Relaxed structures: In0.125Ga0.875As/GaAs0.625Sb0.375 on In0.125Ga0.875As(001)

Each layer is strained to the substrate's lattice, and an alloy is one quasirandom cell.

Bulk GaAs0.625Sb0.375, strained in its (001) plane (GaAs0.625Sb0.375), relaxed in r2SCAN+rVV10:
{"group": "Pm", "cell": {"a": 8.068, "b": 8.068, "c": 11.849, "beta": 90.0}, "sites": [["As", "1a", 0.2439, 0, 0.4328], ["As", "1b", 0.2455, 0.5, 0.9424], ["As", "1b", 0.2462, 0.5, 0.4332], ["As", "1b", 0.7549, 0.5, 0.4329], ["As", "2c", 0.0034, 0.2544, 0.1919], ["As", "2c", 0.0058, 0.254, 0.6834], ["As", "2c", 0.4959, 0.2542, 0.1919], ["Ga", "1a", 0.0002, 0, 0.08], ["Ga", "1a", 0.0125, 0, 0.5671], ["Ga", "1a", 0.485, 0, 0.5532], ["Ga", "1a", 0.4997, 0, 0.0762], ["Ga", "1b", 0.0013, 0.5, 0.5586], ["Ga", "1b", 0.0113, 0.5, 0.0706], ["Ga", "1b", 0.4873, 0.5, 0.0673], ["Ga", "1b", 0.5005, 0.5, 0.5443], ["Ga", "2c", 0.2394, 0.2632, 0.8151], ["Ga", "2c", 0.2477, 0.2508, 0.3144], ["Ga", "2c", 0.7514, 0.2624, 0.3065], ["Ga", "2c", 0.7626, 0.2499, 0.8051], ["Sb", "1a", 0.2463, 0, 0.942], ["Sb", "1a", 0.7532, 0, 0.434], ["Sb", "1a", 0.7539, 0, 0.9416], ["Sb", "1b", 0.7529, 0.5, 0.9407], ["Sb", "2c", 0.4963, 0.2543, 0.6832]]}

A superlattice of the two layers (41 As, 44 Ga, 4 In and 7 Sb atoms), relaxed in r2SCAN:
96
Lattice="8.0681 0 0 0 8.0681 0 0 0 34.8981" pbc="T T T"
Ga 0.024 4.049 0.636
In 0.025 8.051 0.623
Ga 4.007 0.059 0.704
Ga 4.013 3.98 0.717
As 6.072 4.115 2.042
As 2 4.02 2.141
As 5.977 7.987 2.114
As 2.086 0.017 2.214
Ga 2.014 2.032 3.613
In 6.062 2.035 3.591
Ga 2.031 6.039 3.578
Ga 6.037 6.036 3.566
As 4.036 6.036 5.007
As 8.066 6.051 4.988
As 0.089 2.016 5.106
As 3.952 2.026 5.09
Ga 4.021 4.048 6.444
Ga 4.021 8.05 6.447
Ga 0.015 4.058 6.455
Ga 0.015 8.044 6.457
As 6.037 4.037 7.837
As 2.034 4.05 7.858
As 2.021 8.053 7.878
As 6.049 8.065 7.858
Ga 2.034 2.03 9.265
Ga 6.035 2.03 9.264
Ga 2.033 6.039 9.266
Ga 6.033 6.038 9.264
As 0.002 2.101 10.639
As 0.011 5.969 10.618
As 4.034 2.011 10.72
As 4.019 6.053 10.694
Ga 0.021 4.049 12.115
Ga 4.022 4.05 12.116
Ga 4.017 8.047 12.136
In 0.022 8.057 12.148
As 6.053 4.123 13.487
As 2.026 4.035 13.573
As 5.953 7.969 13.598
As 2.119 0 13.682
Ga 2.055 2.045 15.042
In 6.02 2.045 15.036
Ga 2.038 6.022 15.045
Ga 6.034 6.015 15.042
As 0.002 6.034 16.445
As 0.095 2.027 16.492
As 4.035 6.013 16.489
As 3.944 2.045 16.583
Ga 0.022 4.029 17.898
Ga 4.016 8.042 17.895
Ga 0.02 8.066 17.851
Ga 4.016 4.054 17.973
As 6.07 0.01 19.257
As 6.077 4.021 19.327
As 1.999 8.055 19.298
As 1.992 4.041 19.369
Ga 2.008 1.984 20.744
Ga 6.059 1.985 20.735
Ga 1.937 6.079 20.725
Ga 6.127 6.078 20.677
As 4.036 1.958 22.158
As 8.065 1.978 22.16
Sb 4.044 6.081 22.23
As 8.055 6.099 22.174
Ga 8.063 4.036 23.488
Ga 4.037 3.896 23.608
Ga 8.063 0.012 23.664
Ga 4.036 0.111 23.781
As 1.978 0.053 25.147
Sb 1.977 4.005 25.148
As 6.088 0.054 25.152
Sb 6.089 4.003 25.155
Ga 2.013 6.163 26.597
Ga 6.052 6.163 26.597
Ga 1.904 1.929 26.717
Ga 6.162 1.928 26.718
Sb 4.035 1.966 28.212
As 8.064 1.968 28.233
Sb 4.033 6.105 28.216
Sb 8.066 6.084 28.22
Ga 8.063 3.923 29.699
Ga 8.063 0.095 29.785
Ga 4.037 4.028 29.764
Ga 4.036 0.009 29.895
As 2.004 3.985 31.134
As 1.98 0.045 31.233
As 6.062 3.994 31.153
As 6.085 0.035 31.251
Ga 1.923 6.016 32.504
Ga 6.138 6.016 32.554
Ga 2.032 2.049 32.671
Ga 6.034 2.048 32.678
As 0.002 2.119 34.044
As 0.022 5.948 33.996
Sb 4.004 6.044 34.046
As 4.029 2.029 34.139
